Relaxed structures: Fm-3m CaO(100) on I4/mmm Ba2SnO4(001)

8 cells of CaO(100) on 5 of Ba2SnO4(001), with [010] along [2-10]; the film is strained by −3.3% and −3.3% in the plane and +1.9% along its normal. The learned potential PET-MAD placed the film on the substrate, for up to three pairs of terminations. DFT then relaxed up to 6 Å on each side of the interface, with the rest of the substrate held and the rest of the film rigid, and the same atoms of each slab alone.

The interface (30 Ba, 64 Ca, 124 O and 15 Sn atoms), relaxed in r2SCAN+rVV10:
233
Lattice="4.1438 8.2876 0 -8.2876 4.1438 0 0 0 50.4" pbc="T T F"
O -0.004 0.004 6.628
O -4.148 4.147 6.628
O -0.004 4.147 6.628
O -4.148 8.291 6.628
O -0.004 8.291 6.628
Ba -2.071 2.072 6.726
Ba -6.215 6.216 6.726
Ba -2.071 6.216 6.726
Ba 2.072 6.216 6.726
Ba -2.071 10.36 6.726
Sn -0.004 0.001 8.668
O -4.146 2.074 8.67
O -0.002 2.074 8.67
O -6.219 4.144 8.67
Sn -4.148 4.145 8.668
O -2.075 4.144 8.67
Sn -0.004 4.145 8.668
O 2.069 4.144 8.67
O -4.146 6.217 8.67
O -0.002 6.217 8.67
Sn -4.148 8.289 8.668
O -2.075 8.288 8.67
Sn -0.004 8.289 8.668
O 2.069 8.288 8.67
O -4.146 10.361 8.67
Ba -2.076 2.071 10.612
Ba -6.22 6.215 10.612
Ba -2.076 6.215 10.612
Ba 2.068 6.215 10.612
Ba -2.076 10.359 10.612
O -0.001 0.005 10.736
O -4.145 4.149 10.736
O -0.001 4.149 10.736
O -4.145 8.292 10.736
O -0.001 8.292 10.736
O -2.072 2.072 13.233
O -6.216 6.216 13.233
O -2.072 6.216 13.233
O 2.072 6.216 13.233
O -2.072 10.359 13.233
Ba 0 0 13.357
Ba -4.144 4.144 13.357
Ba 0 4.144 13.357
Ba -4.144 8.288 13.357
Ba 0 8.288 13.357
O -4.144 2.072 15.304
Sn -2.072 2.072 15.304
O 0 2.072 15.304
O -6.216 4.144 15.304
O -2.072 4.144 15.304
O 2.072 4.144 15.304
Sn -6.216 6.216 15.304
O -4.144 6.216 15.304
Sn -2.072 6.216 15.304
O 0 6.216 15.304
Sn 2.072 6.216 15.304
O -2.072 8.288 15.304
O 2.072 8.288 15.304
O -4.144 10.359 15.304
Sn -2.072 10.359 15.304
Ba 0 0 17.25
Ba -4.144 4.144 17.25
Ba 0 4.144 17.25
Ba -4.144 8.288 17.25
Ba 0 8.288 17.25
O -2.072 2.072 17.375
O -6.216 6.216 17.375
O -2.072 6.216 17.375
O 2.072 6.216 17.375
O -2.072 10.359 17.375
O -0.008 4.134 19.908
O -4.134 4.177 19.878
O -4.139 8.257 19.859
O 0.028 8.285 19.868
O 4.105 8.297 19.875
Ba -2.065 2.077 19.998
Ba -6.223 6.216 19.997
Ba -2.067 6.204 19.997
Ba 2.063 6.213 19.995
Ba -2.072 10.364 19.98
O -4.119 2.092 21.889
O -6.242 4.171 21.89
Sn -4.154 4.164 21.95
O -6.192 8.259 21.948
Sn -4.126 8.271 21.929
O -2.057 8.27 21.884
Sn 0.011 8.303 21.938
O -4.165 10.339 21.879
O -0.025 2.051 21.994
Sn 0.002 4.136 21.973
O -2.082 4.152 22
O -4.136 6.22 21.966
O 0.011 6.23 21.966
O 2.064 8.294 21.971
Sn 4.119 8.273 21.95
Ba -2.091 10.381 23.788
Ba -2.169 2.096 23.874
Ba -6.234 6.149 23.874
Ba 2.135 6.116 23.866
Ba -1.984 6.317 23.876
O -4.289 4.132 23.999
O 0.066 4.159 23.989
O -4.029 8.315 24.002
O -0.052 8.417 24
O -4.152 12.28 24.014
Ca -3.49 8.346 26.432
O -2.297 10.414 26.526
Ca -4.346 11.607 26.476
Ca -5.308 4.186 26.62
Ca -0.221 9.26 26.552
O -1.387 7.233 26.691
O -5.503 9.486 26.661
O -3.286 3.062 26.805
O -7.404 5.321 26.775
O -4.433 6.286 26.758
O 1.86 8.361 26.776
Ca -2.354 5.17 26.931
Ca 0.714 6.282 26.883
Ca -6.51 7.4 26.902
Ca -1.216 2.148 26.978
O -0.286 4.229 27.034
Ca -2.328 10.409 29.049
O -5.409 4.187 29.125
O -3.382 8.368 29.149
Ca -5.395 9.435 29.149
O -0.266 9.355 29.131
O -4.37 11.476 29.148
O -1.268 2.12 29.238
Ca -3.39 3.121 29.197
Ca -7.457 5.211 29.185
O -2.354 5.235 29.216
Ca -4.405 6.296 29.169
O 0.771 6.301 29.19
O -6.457 7.343 29.203
Ca -1.337 7.345 29.161
Ca 1.83 8.342 29.174
Ca -0.254 4.223 29.292
Ca -1.289 2.137 31.611
O -3.361 3.173 31.611
Ca -5.432 4.209 31.611
O -0.253 4.209 31.611
O -7.504 5.244 31.611
Ca -2.325 5.244 31.611
O -4.396 6.28 31.611
Ca 0.783 6.28 31.611
Ca -6.468 7.316 31.611
O -1.289 7.316 31.611
Ca -3.361 8.352 31.611
O 1.819 8.352 31.611
O -5.432 9.388 31.611
Ca -0.253 9.388 31.611
O -2.325 10.424 31.611
Ca -4.396 11.46 31.611
O -1.289 2.137 34.053
Ca -3.361 3.173 34.053
O -5.432 4.209 34.053
Ca -0.253 4.209 34.053
Ca -7.504 5.244 34.053
O -2.325 5.244 34.053
Ca -4.396 6.28 34.053
O 0.783 6.28 34.053
O -6.468 7.316 34.053
Ca -1.289 7.316 34.053
O -3.361 8.352 34.053
Ca 1.819 8.352 34.053
Ca -5.432 9.388 34.053
O -0.253 9.388 34.053
Ca -2.325 10.424 34.053
O -4.396 11.46 34.053
Ca -1.289 2.137 36.495
O -3.361 3.173 36.495
Ca -5.432 4.209 36.495
O -0.253 4.209 36.495
O -7.504 5.244 36.495
Ca -2.325 5.244 36.495
O -4.396 6.28 36.495
Ca 0.783 6.28 36.495
Ca -6.468 7.316 36.495
O -1.289 7.316 36.495
Ca -3.361 8.352 36.495
O 1.819 8.352 36.495
O -5.432 9.388 36.495
Ca -0.253 9.388 36.495
O -2.325 10.424 36.495
Ca -4.396 11.46 36.495
O -1.289 2.137 38.938
Ca -3.361 3.173 38.938
O -5.432 4.209 38.938
Ca -0.253 4.209 38.938
Ca -7.504 5.244 38.938
O -2.325 5.244 38.938
Ca -4.396 6.28 38.938
O 0.783 6.28 38.938
O -6.468 7.316 38.938
Ca -1.289 7.316 38.938
O -3.361 8.352 38.938
Ca 1.819 8.352 38.938
Ca -5.432 9.388 38.938
O -0.253 9.388 38.938
Ca -2.325 10.424 38.938
O -4.396 11.46 38.938
Ca -1.285 2.138 41.37
O -3.36 3.173 41.354
Ca -5.429 4.21 41.37
O -0.252 4.209 41.354
O -7.504 5.245 41.354
Ca -2.321 5.245 41.37
O -4.396 6.281 41.354
Ca 0.787 6.281 41.37
Ca -6.465 7.317 41.37
O -1.288 7.317 41.354
Ca -3.357 8.353 41.37
O 1.82 8.353 41.354
O -5.432 9.389 41.354
Ca -0.249 9.389 41.37
O -2.324 10.425 41.354
Ca -4.393 11.461 41.37
O -1.288 2.135 43.747
O -5.431 4.206 43.747
O -2.324 5.242 43.747
O 0.784 6.278 43.747
O -6.468 7.314 43.747
O -3.36 8.35 43.747
O -0.252 9.386 43.747
O -4.396 11.458 43.747
Ca -3.359 3.171 43.791
Ca -0.251 4.206 43.791
Ca -7.502 5.242 43.791
Ca -4.395 6.278 43.791
Ca -1.287 7.314 43.791
Ca 1.821 8.35 43.791
Ca -5.43 9.386 43.791
Ca -2.323 10.422 43.791

The strained slab of Fm-3m CaO(100) alone (64 Ca and 64 O atoms), relaxed in r2SCAN+rVV10:
128
Lattice="4.1438 8.2876 0 -8.2876 4.1438 0 0 0 30.24" pbc="T T F"
Ca -1.293 2.136 6.618
O -3.365 3.172 6.646
Ca -5.437 4.208 6.618
O -0.257 4.208 6.646
O -7.509 5.244 6.646
Ca -2.329 5.244 6.618
O -4.401 6.28 6.646
Ca 0.779 6.28 6.618
Ca -6.473 7.316 6.618
O -1.293 7.316 6.646
Ca -3.365 8.352 6.618
O 1.815 8.352 6.646
O -5.437 9.387 6.646
Ca -0.257 9.388 6.618
O -2.329 10.424 6.646
Ca -4.401 11.459 6.619
O -1.293 2.136 9.017
Ca -3.365 3.172 9.028
O -5.437 4.208 9.017
Ca -0.257 4.208 9.028
Ca -7.509 5.244 9.028
O -2.329 5.244 9.017
Ca -4.401 6.28 9.028
O 0.779 6.28 9.017
O -6.473 7.316 9.017
Ca -1.293 7.316 9.028
O -3.365 8.352 9.017
Ca 1.815 8.352 9.028
Ca -5.437 9.388 9.028
O -0.257 9.388 9.017
Ca -2.329 10.424 9.028
O -4.401 11.46 9.017
Ca -1.294 2.137 11.455
O -3.366 3.173 11.455
Ca -5.437 4.209 11.455
O -0.258 4.209 11.455
O -7.509 5.245 11.455
Ca -2.329 5.245 11.455
O -4.401 6.281 11.455
Ca 0.778 6.281 11.455
Ca -6.473 7.317 11.455
O -1.294 7.317 11.455
Ca -3.366 8.353 11.455
O 1.814 8.353 11.455
O -5.437 9.389 11.455
Ca -0.258 9.388 11.455
O -2.33 10.424 11.455
Ca -4.401 11.46 11.455
O -1.294 2.137 13.897
Ca -3.366 3.173 13.897
O -5.437 4.209 13.897
Ca -0.258 4.209 13.897
Ca -7.509 5.245 13.897
O -2.329 5.245 13.897
Ca -4.401 6.281 13.897
O 0.778 6.281 13.897
O -6.473 7.317 13.897
Ca -1.294 7.317 13.897
O -3.366 8.353 13.897
Ca 1.814 8.353 13.897
Ca -5.437 9.389 13.897
O -0.258 9.388 13.897
Ca -2.33 10.424 13.897
O -4.401 11.46 13.897
Ca -1.294 2.137 16.339
O -3.366 3.173 16.339
Ca -5.437 4.209 16.339
O -0.258 4.209 16.339
O -7.509 5.245 16.339
Ca -2.329 5.245 16.339
O -4.401 6.281 16.339
Ca 0.778 6.281 16.339
Ca -6.473 7.317 16.339
O -1.294 7.317 16.339
Ca -3.366 8.353 16.339
O 1.814 8.353 16.339
O -5.437 9.389 16.339
Ca -0.258 9.388 16.339
O -2.33 10.424 16.339
Ca -4.401 11.46 16.339
O -1.294 2.137 18.781
Ca -3.366 3.173 18.781
O -5.437 4.209 18.781
Ca -0.258 4.209 18.781
Ca -7.509 5.245 18.781
O -2.329 5.245 18.781
Ca -4.401 6.281 18.781
O 0.778 6.281 18.781
O -6.473 7.317 18.781
Ca -1.294 7.317 18.781
O -3.366 8.353 18.781
Ca 1.814 8.353 18.781
Ca -5.437 9.389 18.781
O -0.258 9.388 18.781
Ca -2.33 10.424 18.781
O -4.401 11.46 18.781
Ca -1.29 2.138 21.214
O -3.365 3.173 21.198
Ca -5.434 4.21 21.214
O -0.257 4.209 21.198
O -7.509 5.245 21.198
Ca -2.326 5.246 21.214
O -4.401 6.281 21.198
Ca 0.782 6.282 21.214
Ca -6.47 7.318 21.214
O -1.293 7.317 21.198
Ca -3.362 8.354 21.214
O 1.815 8.353 21.198
O -5.437 9.389 21.198
Ca -0.254 9.389 21.214
O -2.329 10.425 21.198
Ca -4.398 11.461 21.214
O -1.293 2.135 23.591
Ca -3.364 3.171 23.635
O -5.436 4.207 23.591
Ca -0.256 4.207 23.635
Ca -7.507 5.243 23.635
O -2.329 5.243 23.591
Ca -4.399 6.279 23.635
O 0.779 6.279 23.591
O -6.473 7.314 23.591
Ca -1.292 7.314 23.635
O -3.365 8.35 23.591
Ca 1.816 8.35 23.635
Ca -5.435 9.386 23.635
O -0.257 9.386 23.591
Ca -2.328 10.422 23.635
O -4.401 11.458 23.591
